Relaxed point defects in Mg7Be16N15 (C2/m)

Each is one defect in a periodic cell, named by the atoms that it adds and removes. Nearby atoms may have rearranged, and its site needn't be the most stable one. Unless it was free, the lattice is the bulk crystal's, which may come from another functional.

One N vacancy (Be160Mg70N149, net moment 1 μB), relaxed in r2SCAN:
379
Lattice="5.7887 7.3112 -0.0354 5.7887 -7.3112 -0.0354 -0.5599 0 -34.0316" pbc="T T T"
Be 1.743 1.363 -33.988
Be 7.562 3.076 -34.042
Be 1.726 -1.507 -33.881
Be 6.097 -4.552 -33.674
Be 5.98 -1.599 -33.696
Be 0.292 -0.068 -33.698
Be 6.07 4.449 -33.726
Be 6.342 1.669 -33.556
N 8.908 -0.042 -33.406
N 3.293 -4.421 -33.272
N 3.265 1.428 -33.264
N 3.114 4.36 -33.332
N 3.234 -1.523 -33.134
N 6.273 -3.074 -32.763
Be 5.998 0.067 -32.84
N 6.459 3.067 -32.677
N 0.635 -1.448 -32.567
N 0.632 1.423 -32.615
Mg 4.304 5.835 -32.076
Mg 4.298 -5.89 -31.951
Be 7.842 0.037 -32.007
Mg 4.364 2.89 -31.96
Mg 4.302 -2.919 -31.87
Be 7.901 -2.917 -31.938
Be 7.964 2.923 -31.86
Be 2.177 -1.491 -31.8
Be 2.185 1.47 -31.843
Mg 4.17 -0.051 -31.74
Be 6.39 -4.409 -31.615
Be 6.286 -1.373 -31.583
Be 0.622 -0.011 -31.582
Be 6.417 4.41 -31.613
Be 6.342 1.414 -31.52
N 7.95 -1.472 -30.977
N 8.023 1.483 -30.908
N 2.217 2.934 -30.908
N 2.245 -2.932 -30.837
N 2.235 0.01 -30.846
N 10.967 0.002 -30.488
N 5.191 -4.399 -30.423
N 5.183 4.389 -30.442
N 5.154 -1.504 -30.325
N 5.168 1.512 -30.313
Be 6.817 -4.388 -29.578
Be 6.791 -1.479 -29.579
Mg 8.906 -0.006 -29.627
Mg 3.137 4.398 -29.57
Be 6.831 4.383 -29.565
Be 5.22 -5.857 -29.469
Mg 3.15 -4.399 -29.512
Mg 3.149 -1.48 -29.469
Be 1.045 0.004 -29.535
Mg 3.152 1.485 -29.494
Be 6.803 1.484 -29.535
Be 5.214 5.853 -29.496
Be 5.221 -2.942 -29.418
Be 5.226 0.006 -29.407
Be 5.212 2.949 -29.426
N 6.86 -2.936 -28.633
N 1.067 -1.458 -28.608
N 6.855 -0.002 -28.629
N 1.069 1.462 -28.607
N 6.861 2.94 -28.612
N 9.826 -1.459 -28.202
N 9.836 1.461 -28.182
N 4.042 -2.939 -28.112
N 4.039 0.001 -28.109
N 4.032 2.942 -28.124
Be 5.658 5.851 -27.356
Be 5.659 -5.849 -27.344
Be 5.659 -2.929 -27.322
Mg 7.778 -1.459 -27.273
Be 5.658 0 -27.318
Mg 7.781 1.459 -27.257
Be 5.658 2.933 -27.324
Be 4.089 -4.392 -27.16
Mg 1.986 -2.929 -27.213
Mg 1.986 0.003 -27.217
Be 9.875 0.001 -27.229
Be 4.087 1.467 -27.153
Mg 1.988 2.933 -27.225
Be 4.08 4.395 -27.178
Be 4.091 -1.465 -27.146
N 5.709 -4.39 -26.362
N 5.706 -1.464 -26.357
N 5.704 1.466 -26.358
N 5.703 4.394 -26.367
N -0.083 0 -26.341
N 8.679 -2.917 -25.897
N 2.89 -1.463 -25.853
N 8.682 0.001 -25.903
N 2.89 1.466 -25.856
N 8.681 2.921 -25.89
Be 4.509 -4.387 -25.06
Be 4.509 -1.462 -25.053
Be 10.297 0.001 -25.111
Be 4.508 1.464 -25.057
Be 4.507 4.392 -25.069
Mg 6.619 -2.922 -24.991
Mg 0.823 -1.461 -24.963
Mg 6.618 0 -24.99
Mg 0.826 1.464 -24.961
Mg 6.615 2.925 -24.99
Be 2.937 -2.926 -24.883
Be 8.726 -1.459 -24.929
Be 2.936 0.001 -24.884
Be 8.727 1.462 -24.924
Be 2.937 2.929 -24.888
N 4.554 -5.849 -24.094
N 4.554 -2.924 -24.089
N 4.553 0.001 -24.089
N 4.553 2.928 -24.092
N 4.553 5.852 -24.096
N 7.528 -4.384 -23.624
N 7.528 -1.459 -23.624
N 1.738 0.002 -23.589
N 7.528 1.462 -23.623
N 7.527 4.387 -23.623
Be 3.356 -2.924 -22.787
Be 9.145 -1.46 -22.827
Be 3.355 0.001 -22.787
Be 9.145 1.463 -22.825
Be 3.356 2.927 -22.789
Mg 5.465 -4.385 -22.721
Be 7.573 -2.922 -22.654
Mg 5.465 -1.461 -22.719
Mg -0.326 0.002 -22.691
Be 7.573 0.001 -22.653
Mg 5.464 1.464 -22.72
Be 7.573 2.925 -22.653
Mg 5.463 4.389 -22.724
Be 1.782 -1.461 -22.62
Be 1.783 1.464 -22.619
N 9.19 0.002 -21.856
N 3.401 -4.386 -21.82
N 3.4 -1.461 -21.819
N 3.401 1.464 -21.82
N 3.401 4.389 -21.821
N 6.375 -5.847 -21.353
N 6.375 -2.922 -21.352
N 6.375 0.001 -21.352
N 6.375 2.926 -21.353
N 6.374 5.85 -21.354
Be 7.992 -2.922 -20.554
Be 7.992 0.002 -20.553
Be 7.992 2.926 -20.553
Mg 4.312 -5.848 -20.451
Be 2.203 -1.461 -20.519
Be 2.203 1.464 -20.519
Mg 4.312 2.926 -20.45
Mg 4.312 5.851 -20.451
Be 6.42 -4.385 -20.383
Mg 4.312 -2.923 -20.449
Be 6.42 -1.461 -20.382
Mg 4.311 0.002 -20.449
Be 6.42 1.464 -20.382
Be 6.42 4.388 -20.383
Be 0.631 0.002 -20.349
N 8.037 -1.461 -19.584
N 8.037 1.464 -19.584
N 2.248 -2.923 -19.549
N 2.248 0.002 -19.549
N 2.248 2.926 -19.549
N 5.222 -4.385 -19.082
N 5.222 -1.461 -19.081
N 11.011 0.002 -19.117
N 5.222 1.464 -19.081
N 5.222 4.388 -19.082
Be 6.839 -4.385 -18.283
Be 6.839 -1.46 -18.282
Be 6.839 1.464 -18.282
Be 6.839 4.388 -18.283
Mg 8.948 -2.923 -18.214
Mg 3.159 -1.461 -18.179
Be 1.05 0.002 -18.248
Mg 8.948 0.002 -18.214
Mg 3.159 1.464 -18.179
Mg 8.948 2.926 -18.214
Be 5.268 -5.847 -18.112
Be 5.268 -2.923 -18.111
Be 5.267 0.002 -18.111
Be 5.268 2.926 -18.112
Be 5.268 5.851 -18.112
N 6.884 -2.923 -17.313
N 1.096 -1.461 -17.278
N 6.884 0.002 -17.313
N 1.096 1.464 -17.278
N 6.884 2.926 -17.313
N 4.07 -2.923 -16.811
N 9.859 -1.46 -16.846
N 4.07 0.002 -16.81
N 9.859 1.464 -16.846
N 4.07 2.926 -16.81
Be 5.687 -5.847 -16.011
Be 5.687 -2.923 -16.012
Be 5.686 0.002 -16.011
Be 5.686 2.926 -16.011
Be 5.687 5.851 -16.011
Mg 7.795 -4.385 -15.943
Mg 7.795 -1.46 -15.943
Mg 2.006 0.002 -15.908
Be 9.904 0.002 -15.876
Mg 7.795 1.464 -15.943
Mg 7.795 4.389 -15.943
Be 4.115 -4.385 -15.841
Be 4.115 -1.46 -15.841
Be 4.115 1.464 -15.84
Be 4.115 4.389 -15.84
N 5.732 -4.385 -15.042
N 5.732 -1.46 -15.042
N -0.057 0.002 -15.006
N 5.732 1.464 -15.042
N 5.732 4.388 -15.042
N 8.706 -2.923 -14.575
N 8.706 0.002 -14.575
N 8.706 2.926 -14.575
N 2.917 -1.46 -14.539
N 2.917 1.464 -14.539
Be 10.323 0.002 -13.775
Mg 6.643 -5.847 -13.672
Be 4.534 -4.385 -13.74
Mg 6.642 -2.923 -13.673
Be 4.534 -1.46 -13.741
Mg 6.642 0.002 -13.673
Be 4.534 1.464 -13.74
Mg 6.642 2.926 -13.672
Be 4.534 4.389 -13.739
Mg 6.643 5.851 -13.671
Be 2.962 -2.923 -13.569
Be 8.751 -1.46 -13.605
Be 2.962 0.002 -13.569
Be 8.751 1.464 -13.605
Be 2.962 2.926 -13.569
N 4.579 -5.847 -12.771
N 4.579 -2.922 -12.771
N 4.579 0.002 -12.771
N 4.579 2.926 -12.77
N 4.58 5.851 -12.77
N 7.553 -4.385 -12.304
N 7.554 -1.46 -12.305
N 1.765 0.002 -12.267
N 7.553 1.465 -12.305
N 7.553 4.389 -12.303
Be 3.381 -2.922 -11.469
Be 9.171 -1.46 -11.505
Be 3.381 0.002 -11.468
Be 9.17 1.465 -11.505
Be 3.382 2.926 -11.468
Mg 5.49 -4.385 -11.402
Mg 5.489 -1.46 -11.403
Mg 11.28 0.002 -11.434
Mg 5.489 1.464 -11.401
Mg 5.491 4.389 -11.399
Be 7.598 -2.922 -11.337
Be 1.81 -1.46 -11.295
Be 7.598 0.002 -11.337
Be 1.81 1.464 -11.296
Be 7.598 2.927 -11.334
N 3.426 -4.384 -10.5
N 3.426 -1.461 -10.498
N 9.216 0.003 -10.536
N 3.427 1.464 -10.499
N 3.427 4.389 -10.5
N 6.402 -5.848 -10.031
N 6.401 -2.923 -10.035
N 6.4 0.003 -10.036
N 6.4 2.927 -10.031
N 6.401 5.851 -10.029
Be 8.016 -2.923 -9.24
Be 2.23 -1.46 -9.192
Mg 10.13 -1.46 -9.164
Be 8.016 0.003 -9.241
Be 2.23 1.463 -9.195
Mg 10.128 1.465 -9.167
Be 8.015 2.927 -9.237
Be 6.446 -4.386 -9.064
Mg 4.336 -2.921 -9.131
Be 6.444 -1.459 -9.069
Mg 4.336 0.001 -9.127
Be 6.444 1.464 -9.063
Mg 4.339 2.925 -9.127
Be 6.446 4.39 -9.054
Be 0.659 0.001 -9.019
N 8.061 -1.459 -8.271
N 8.06 1.465 -8.268
N 2.273 -2.922 -8.224
N 2.277 0.001 -8.222
N 2.274 2.925 -8.23
N 5.248 -4.387 -7.765
N 5.247 -1.459 -7.766
N 11.04 0 -7.794
N 5.247 1.465 -7.76
N 5.249 4.391 -7.754
Be 6.864 -4.387 -6.965
Be 6.859 -1.46 -6.974
Be 6.86 1.466 -6.964
Mg 8.963 -2.924 -6.912
Be 1.085 0 -6.91
Mg 8.963 0.004 -6.914
Mg 3.185 1.459 -6.851
Mg 8.962 2.93 -6.909
Be 6.867 4.391 -6.946
Be 5.295 -5.851 -6.794
Be 5.296 -2.921 -6.799
Mg 3.187 -1.459 -6.842
Be 5.296 0.002 -6.787
Be 5.295 2.927 -6.784
Be 5.294 5.854 -6.779
N 6.908 -2.923 -6.007
N 6.905 0.004 -6
N 1.125 1.457 -5.954
N 6.909 2.93 -5.988
N 1.129 -1.457 -5.936
N 4.107 -2.918 -5.496
N 9.878 -1.457 -5.534
N 4.108 0.001 -5.474
N 9.882 1.461 -5.542
N 4.099 2.923 -5.491
Be 5.734 -5.856 -4.677
Be 5.728 -2.925 -4.7
Be 5.722 0.005 -4.682
Be 5.729 2.932 -4.665
Be 4.131 -4.381 -4.594
Mg 7.804 -4.406 -4.622
Mg 7.79 -1.461 -4.647
Be 9.903 0.005 -4.615
Mg 7.79 1.481 -4.623
Be 4.118 4.386 -4.585
Mg 7.811 4.407 -4.578
Be 5.737 5.855 -4.644
Be 4.16 -1.46 -4.493
Mg 2.033 -0.011 -4.528
Be 4.143 1.459 -4.515
N 5.783 -4.403 -3.753
N 5.791 -1.467 -3.713
N -0.029 0.001 -3.665
N 5.777 1.476 -3.709
N 5.772 4.405 -3.714
N 8.692 -2.939 -3.311
N 8.681 0.017 -3.284
N 8.74 2.952 -3.294
N 3.011 -1.458 -3.172
N 2.946 1.446 -3.204
Be 4.574 -4.393 -2.594
Be 10.299 -0.005 -2.589
Be 4.53 4.404 -2.569
Be 4.671 -1.477 -2.379
Be 8.731 -1.488 -2.354
Be 4.615 1.507 -2.426
Mg 6.668 -2.972 -2.317
Be 3.077 -2.908 -2.251
Mg 6.652 0.011 -2.305
Be 8.777 1.523 -2.334
Be 3.022 2.9 -2.284
Mg 6.649 -5.918 -2.17
Be 3.094 -0.004 -2.233
Mg 6.634 3.002 -2.182
Mg 6.621 5.853 -2.016
N 10.237 -1.453 -1.602
N 10.333 1.457 -1.584
N 4.588 3.009 -1.571
N 4.716 -3.038 -1.532
N 4.705 0.048 -1.484
N 7.64 -1.572 -0.979
N 7.771 1.599 -0.951
N 7.79 -4.5 -0.902
N 7.941 4.447 -0.852
N 2.145 -0.075 -0.783
Be 4.906 -4.457 -0.579
Be 10.703 -0.079 -0.547
Be 4.913 4.425 -0.529
Be 9.237 -1.491 -0.23
Be 9.331 1.425 -0.194
Be 3.691 2.83 -0.19
Be 7.93 -3.045 -0.058
Be 3.825 -2.795 -0.145
Be 3.695 -0.222 -0.147
Be 7.841 -0.014 -0.116
Be 5.194 0.841 -0.082
